Relaxed crystal structures

IrI2Br2 (Immm), relaxed in r2SCAN+rVV10:
{"group": "Immm", "cell": {"a": 3.506, "b": 7.471, "c": 12.486}, "sites": [["Ir", "2a", 0, 0, 0], ["I", "4i", 0, 0, 0.2125], ["Br", "4h", 0, 0.2634, 0.5]]}

IrI2Br2 (P-1), relaxed in r2SCAN+rVV10:
{"group": "P-1", "cell": {"a": 6.512, "b": 7.534, "c": 6.187, "alpha": 89.62, "beta": 82.35, "gamma": 91.19}, "sites": [["Ir", "2i", 0.2563, 0.124, 0.9788], ["Br", "2i", 0.9027, 0.1373, 0.1955], ["Br", "2i", 0.6018, 0.0858, 0.7557], ["I", "2i", 0.3939, 0.3936, 0.1874], ["I", "2i", 0.133, 0.3336, 0.6813]]}

IrIBr2 (C2/m), no spin, relaxed in r2SCAN+rVV10:
{"group": "C2/m", "cell": {"a": 6.408, "b": 11.5, "c": 6.421, "beta": 106.61}, "sites": [["Ir", "4g", 0, 0.3313, 0], ["I", "4i", 0.7243, 0, 0.2412], ["Br", "8j", 0.2432, 0.1781, 0.2275]]}

IrI2Br2 (I4122), relaxed in r2SCAN+rVV10:
{"group": "I4_122", "cell": {"a": 10.717, "c": 10.882}, "sites": [["Ir", "8d", 0.1291, 0.1291, 0], ["I", "8e", -0.1177, 0.1177, 0], ["I", "8e", -0.4112, 0.4112, 0], ["Br", "16g", 0.3629, 0.1326, 0.9797]]}

IrI2Br2 (P-1), relaxed in r2SCAN+rVV10:
{"group": "P-1", "cell": {"a": 6.412, "b": 11.465, "c": 26.35, "alpha": 84.59, "beta": 85.24, "gamma": 89.77}, "sites": [["Ir", "2i", -0.0004, 0.3312, 0], ["Ir", "2i", 0.4999, 0.8312, 0], ["I", "2i", 0.636, 0.9874, 0.0569], ["I", "2i", 0.136, 0.4873, 0.0569], ["Br", "2i", 0.1601, 0.1661, 0.0536], ["Br", "2i", 0.1601, 0.8104, 0.0536], ["Br", "2i", 0.6605, 0.6662, 0.0536], ["Br", "2i", 0.6597, 0.3106, 0.0536], ["Ir", "2i", 0.6313, 0.2803, 0.2355], ["Ir", "2i", 0.634, 0.6178, 0.236], ["Ir", "2i", 0.1335, 0.7802, 0.2361], ["Ir", "2i", 0.1321, 0.1179, 0.2352], ["I", "2i", 0.2687, 0.9377, 0.2928], ["I", "2i", 0.7684, 0.4359, 0.2929], ["I", "2i", -0.0022, 0.9607, 0.1787], ["I", "2i", 0.4974, 0.4624, 0.1788], ["Br", "2i", 0.7904, 0.1138, 0.2883], ["Br", "2i", 0.7938, 0.7594, 0.2896], ["Br", "2i", 0.2937, 0.6144, 0.2895], ["Br", "2i", 0.2903, 0.2602, 0.2886], ["Br", "2i", 0.4736, 0.783, 0.1825], ["Br", "2i", 0.4717, 0.1394, 0.1816], ["Br", "2i", -0.0291, 0.2828, 0.1817], ["Br", "2i", -0.0258, 0.6385, 0.1825], ["I", "2i", 0.9686, 0.0977, 0.4279], ["I", "2i", 0.773, 0.8747, 0.4275], ["I", "2i", 0.1771, 0.3567, 0.4264], ["I", "2i", 0.5652, 0.6163, 0.4285], ["I", "2i", 0.557, 0.2338, 0.4266], ["I", "2i", 0.1826, 0.735, 0.4284]]}

IrI2Br2 (P-1), relaxed in r2SCAN+rVV10:
{"group": "P-1", "cell": {"a": 6.599, "b": 6.396, "c": 61.893, "alpha": 87.44, "beta": 88.41, "gamma": 60.72}, "sites": [["Ir", "2i", 0.6628, 0.1683, 0.5], ["I", "2i", -0.0026, 0.1462, 0.524], ["Br", "2i", 0.3545, 0.4908, 0.5227], ["Br", "2i", 0.6417, 0.8467, 0.5227], ["Ir", "2i", 0.67, 0.494, 0.4005], ["Ir", "2i", 0.3443, 0.1574, 0.4005], ["I", "2i", 1.0045, 0.4718, 0.4245], ["I", "2i", 1.0098, 0.1795, 0.3765], ["Br", "2i", 0.3616, 0.8165, 0.4231], ["Br", "2i", 0.6488, 0.1724, 0.4231], ["Br", "2i", 0.6527, 0.8348, 0.3778], ["Br", "2i", 0.3655, 0.4789, 0.3778], ["Ir", "2i", 0.6771, 0.8196, 0.3009], ["Ir", "2i", 0.3515, 0.483, 0.3009], ["I", "2i", 1.0117, 0.7975, 0.3249], ["I", "2i", 1.0169, 0.5051, 0.2769], ["Br", "2i", 0.3688, 0.1421, 0.3236], ["Br", "2i", 0.656, 0.498, 0.3236], ["Br", "2i", 0.6598, 0.1605, 0.2783], ["Br", "2i", 0.3726, 0.8045, 0.2783], ["Ir", "2i", 0.6842, 0.1451, 0.2013], ["Ir", "2i", 0.3583, 0.8087, 0.2014], ["I", "2i", 1.0184, 0.1235, 0.2254], ["I", "2i", 1.0245, 0.8312, 0.1771], ["Br", "2i", 0.3754, 0.4674, 0.224], ["Br", "2i", 0.6632, 0.8234, 0.224], ["Br", "2i", 0.6658, 0.4871, 0.1788], ["Br", "2i", 0.3814, 0.1291, 0.1786], ["I", "2i", 0.8299, 0.1475, 0.0144], ["I", "2i", 0.1546, 0.3551, 0.0331], ["I", "2i", 0.431, 0.5324, 0.0487], ["I", "2i", 0.755, 0.745, 0.0679], ["I", "2i", 0.4118, 0.0443, 0.097], ["I", "2i", 0.7145, 0.244, 0.1145], ["I", "2i", 1.0055, 0.4165, 0.1281]]}

IrI2Br2 (C2/m), relaxed in r2SCAN+rVV10:
{"group": "C2/m", "cell": {"a": 18.417, "b": 11.47, "c": 6.758, "beta": 105.06}, "sites": [["Ir", "8j", 0.3326, 0.3388, -0.0041], ["Br", "4i", 0.3969, 0.5, 0.2216], ["Br", "4i", 0.2455, 0.5, 0.8121], ["Br", "8j", 0.2462, 0.311, 0.2269], ["I", "8j", 0.427, 0.1805, 0.2059], ["I", "8j", 0.4167, 0.3679, 0.7472]]}

IrIBr2 (C2/m), no spin, relaxed in r2SCAN+rVV10:
{"group": "C2/m", "cell": {"a": 6.551, "b": 11.254, "c": 13.048, "beta": 108.34}, "sites": [["Ir", "8j", 0.991, 0.335, 0.2407], ["Br", "4i", 0.7112, 0, 0.3497], ["I", "8j", 0.2356, 0.1703, 0.361], ["Br", "4i", 0.2801, 0, 0.1232], ["Br", "8j", 0.7435, 0.1807, 0.1291]]}

IrI2Br2 (P-1), relaxed in r2SCAN+rVV10:
{"group": "P-1", "cell": {"a": 6.641, "b": 11.109, "c": 35.514, "alpha": 87.81, "beta": 84.71, "gamma": 91.75}, "sites": [["Ir", "2i", 0.3418, 0.0826, 0.2386], ["Ir", "2i", 0.3478, 0.4146, 0.2391], ["Ir", "2i", 0.842, 0.5825, 0.2388], ["Ir", "2i", 0.8468, 0.9157, 0.2388], ["I", "2i", 0.6484, 0.0721, 0.2808], ["I", "2i", 0.1499, 0.5723, 0.2809], ["I", "2i", 0.0339, 0.418, 0.1991], ["I", "2i", 0.5412, 0.9277, 0.196], ["Br", "2i", 0.1834, 0.2428, 0.2791], ["Br", "2i", 0.68, 0.7434, 0.2781], ["Br", "2i", 0.6436, 0.4225, 0.2788], ["Br", "2i", 0.145, 0.9213, 0.2782], ["Br", "2i", 0.509, 0.2545, 0.1991], ["Br", "2i", 1.006, 0.7557, 0.1993], ["Br", "2i", 0.0439, 0.0767, 0.1992], ["Br", "2i", 0.546, 0.5751, 0.1989], ["Ir", "2i", 0.112, 0.9166, 0.4129], ["Ir", "2i", 0.1177, 0.2491, 0.413], ["Ir", "2i", 0.6117, 0.4166, 0.413], ["Ir", "2i", 0.618, 0.7491, 0.413], ["I", "2i", 0.4197, 0.9056, 0.4549], ["I", "2i", 0.9192, 0.4055, 0.455], ["I", "2i", 0.8099, 0.26, 0.3711], ["I", "2i", 0.3106, 0.7603, 0.371], ["Br", "2i", 0.9511, 0.0774, 0.4526], ["Br", "2i", 0.4511, 0.5777, 0.4526], ["Br", "2i", 0.4146, 0.2554, 0.4526], ["Br", "2i", 0.9151, 0.7553, 0.4526], ["Br", "2i", 0.2786, 0.0882, 0.3734], ["Br", "2i", 0.7787, 0.5881, 0.3733], ["Br", "2i", 0.8152, 0.9103, 0.3733], ["Br", "2i", 0.3145, 0.4105, 0.3734], ["I", "2i", 0.2604, 0.0842, 0.9758], ["I", "2i", 0.2665, 0.8439, 0.9631], ["I", "2i", 0.2458, 0.3701, 0.0072], ["I", "2i", 0.2822, 0.5067, 0.9408], ["I", "2i", 0.207, 0.2461, 0.0971], ["I", "2i", 0.2095, -0.0016, 0.0875], ["I", "2i", 0.176, 0.5766, 0.1213], ["I", "2i", 0.2276, 0.7266, 0.0568]]}

IrI2Br2 (P-1), relaxed in r2SCAN+rVV10:
{"group": "P-1", "cell": {"a": 6.468, "b": 9.676, "c": 20.72, "alpha": 103.3, "beta": 92.95, "gamma": 92.86}, "sites": [["Ir", "2i", 0.0209, 0.1844, 0.0635], ["Ir", "2i", 0.0858, 0.8871, 0.3089], ["Ir", "2i", 0.4364, 0.285, 0.7534], ["Ir", "2i", 0.471, 0.6325, 0.8749], ["I", "2i", 0.0535, 0.8587, 0.6855], ["I", "2i", 0.1418, 0.567, 0.9338], ["I", "2i", 0.155, 0.9253, 0.0565], ["I", "2i", 0.2375, 0.7418, 0.4924], ["I", "2i", 0.2606, 0.9797, 0.4296], ["I", "2i", 0.282, 0.522, 0.572], ["I", "2i", 0.3089, 0.8773, 0.8772], ["I", "2i", 0.3266, 0.3191, 0.3693], ["Br", "2i", 0.1175, 0.2052, 0.8017], ["Br", "2i", 0.2123, 0.2852, 0.1749], ["Br", "2i", 0.2367, 0.1911, 0.6441], ["Br", "2i", 0.2424, 0.6496, 0.2981], ["Br", "2i", 0.3021, 0.525, 0.7623], ["Br", "2i", 0.3415, 0.2651, 0.0149], ["Br", "2i", 0.3958, 0.6131, 0.1335], ["Br", "2i", 0.4038, 0.9471, 0.2539]]}

IrI2Br2 (P-1), no spin, relaxed in r2SCAN+rVV10:
{"group": "P-1", "cell": {"a": 6.38, "b": 9.753, "c": 20.71, "alpha": 102.5, "beta": 94.04, "gamma": 91.5}, "sites": [["Ir", "2i", 0.0151, 0.1819, 0.0608], ["Ir", "2i", 0.0899, 0.8915, 0.3077], ["Ir", "2i", 0.4301, 0.2824, 0.7552], ["Ir", "2i", 0.4662, 0.6425, 0.8809], ["I", "2i", 0.0612, 0.8576, 0.6884], ["Br", "2i", 0.1534, 0.5859, 0.938], ["I", "2i", 0.1687, 0.9322, 0.0573], ["I", "2i", 0.2385, 0.7458, 0.4921], ["I", "2i", 0.2668, 0.9818, 0.4286], ["I", "2i", 0.2884, 0.5241, 0.5713], ["Br", "2i", 0.2991, 0.8751, 0.8829], ["I", "2i", 0.3172, 0.3193, 0.3683], ["Br", "2i", 0.1147, 0.2, 0.8034], ["Br", "2i", 0.2212, 0.2807, 0.1701], ["Br", "2i", 0.2277, 0.1885, 0.6445], ["Br", "2i", 0.2543, 0.6565, 0.2992], ["I", "2i", 0.2782, 0.5339, 0.7631], ["Br", "2i", 0.3265, 0.2589, 0.0097], ["I", "2i", 0.3859, 0.6102, 0.1259], ["Br", "2i", 0.4043, 0.9519, 0.2516]]}
